Relaxed structures: Cmc21 SrBi2Ta2O9(100) on Fm-3m CaS(100)

1 cell of SrBi2Ta2O9(100) on 2 of CaS(100), with [010] along [001]; the film is strained by +3.0% and +2.7% in the plane and −1.9% along its normal. The learned potential PET-MAD placed the film on the substrate, for up to three pairs of terminations. DFT then relaxed up to 6 Å on each side of the interface, with the rest of the substrate held and the rest of the film rigid, and the same atoms of each slab alone.

The interface (8 Bi, 14 Ca, 36 O, 14 S, 4 Sr and 8 Ta atoms), relaxed in r2SCAN+rVV10:
84
Lattice="4.0193 4.0193 0 -4.0193 4.0193 0 0 0 57.6" pbc="T T F"
S -2.006 2.008 7.08
S -2.006 6.027 7.08
Ca -4.016 4.017 7.161
Ca 0.003 4.017 7.161
Ca -2.007 2.009 9.92
Ca -2.007 6.028 9.92
S -4.019 4.019 9.954
S 0 4.019 9.954
Ca 0 0 12.777
S -2.01 2.01 12.777
S 2.01 2.01 12.777
Ca 0 4.019 12.777
S 0 0 15.619
Ca -2.01 2.01 15.619
Ca 2.01 2.01 15.619
S 0 4.019 15.619
Ca 0 0 18.461
S -2.01 2.01 18.461
S 2.01 2.01 18.461
Ca 0 4.019 18.461
S 0.015 0.022 21.29
Ca 2.023 2.028 21.299
S -0.02 4.006 21.29
Ca 1.993 6.017 21.299
Ca 0.037 0.063 24.133
Ca -0.06 3.986 24.131
S 2.081 2.111 24.158
S 1.912 5.961 24.158
O 0.201 0.824 26.246
O -0.82 3.823 26.244
Bi -1.393 1.999 27.069
Bi -1.993 5.417 27.069
O 0.345 2.702 28.393
O -2.692 3.679 28.393
O 2.795 3.197 30.061
O 0.83 5.25 30.068
Ta -3.296 3.343 30.151
Ta 0.684 3.302 30.151
O 0.717 1.212 30.598
O -1.204 3.31 30.603
O 0.995 3.349 32.172
Sr -1.299 5.346 32.174
Sr 2.704 5.327 32.174
O 0.665 7.059 32.171
O 0.695 1.217 33.867
O -1.212 3.321 33.859
O 2.794 3.151 34.22
Ta -3.31 3.325 34.217
Ta 0.707 3.325 34.215
O 0.862 5.25 34.208
O -2.916 3.403 36.047
O 0.62 2.935 36.05
Bi -1.421 1.754 37.026
Bi -1.692 5.5 37.034
O 2.569 3.358 38.203
O 0.699 5.511 38.203
O 0.562 1.345 38.28
O -1.311 3.504 38.285
Bi 0.584 3.762 39.464
Bi 0.315 7.505 39.451
O 2.628 4.948 40.431
O -0.904 5.411 40.433
O 0.784 1.143 42.259
Ta -1.304 1.316 42.267
O -1.148 3.241 42.273
Ta -1.303 5.335 42.265
O 2.705 3.227 42.614
O 0.798 5.331 42.62
O -1.015 1.339 44.308
Sr -3.309 3.336 44.31
Sr 0.695 3.318 44.31
O -1.345 5.049 44.307
O 2.735 3.226 45.922
O 0.799 5.308 45.918
Ta -1.289 5.34 46.331
Ta 2.709 5.317 46.332
O 0.789 1.196 46.377
O -1.192 3.236 46.369
O 2.417 4.842 48.137
O -0.811 5.626 48.136
Bi 0.971 3.802 49.39
Bi 0.226 7.076 49.391
O 2.546 3.122 50.514
O 0.899 5.498 50.516

The strained slab of Cmc21 SrBi2Ta2O9(100) alone (8 Bi, 36 O, 4 Sr and 8 Ta atoms), relaxed in r2SCAN+rVV10:
56
Lattice="4.0193 4.0193 0 -4.0193 4.0193 0 0 0 38.4" pbc="T T F"
O 0.559 1.143 6.928
O -1.136 3.467 6.925
Bi -1.035 1.776 8.045
Bi -1.767 5.061 8.044
O 0.402 2.834 9.306
O -2.82 3.623 9.307
O 2.789 3.207 11.061
Ta -3.306 3.336 11.108
Ta 0.694 3.315 11.107
O 0.822 5.258 11.068
O 0.715 1.225 11.518
O -1.214 3.314 11.524
O 0.989 3.358 13.133
Sr 2.698 5.336 13.134
Sr -1.305 5.354 13.135
O 0.659 7.067 13.132
O 0.689 1.226 14.828
O -1.218 3.33 14.82
O 2.788 3.16 15.181
Ta -3.316 3.334 15.177
Ta 0.701 3.333 15.176
O 0.856 5.259 15.169
O 0.614 2.944 17.011
O -2.922 3.411 17.008
Bi -1.427 1.763 17.987
Bi -1.698 5.508 17.994
O 0.556 1.353 19.241
O 2.563 3.366 19.164
O -1.317 3.513 19.246
O 0.693 5.519 19.164
Bi 0.579 3.771 20.425
Bi 0.309 7.514 20.412
O 2.623 4.956 21.392
O -0.909 5.419 21.394
O 0.779 1.151 23.22
Ta -1.31 1.324 23.228
O -1.154 3.25 23.234
Ta -1.309 5.343 23.226
O 2.699 3.236 23.575
O 0.792 5.339 23.581
O -1.021 1.348 25.269
Sr -3.315 3.345 25.271
Sr 0.689 3.326 25.27
O -1.351 5.058 25.268
O 2.729 3.235 26.883
O 0.794 5.317 26.879
O 0.783 1.204 27.337
O -1.198 3.244 27.33
Ta -1.295 5.349 27.292
Ta 2.703 5.325 27.293
O 2.412 4.85 29.098
O -0.817 5.634 29.097
Bi 0.965 3.811 30.35
Bi 0.22 7.084 30.352
O 2.54 3.13 31.475
O 0.893 5.506 31.477
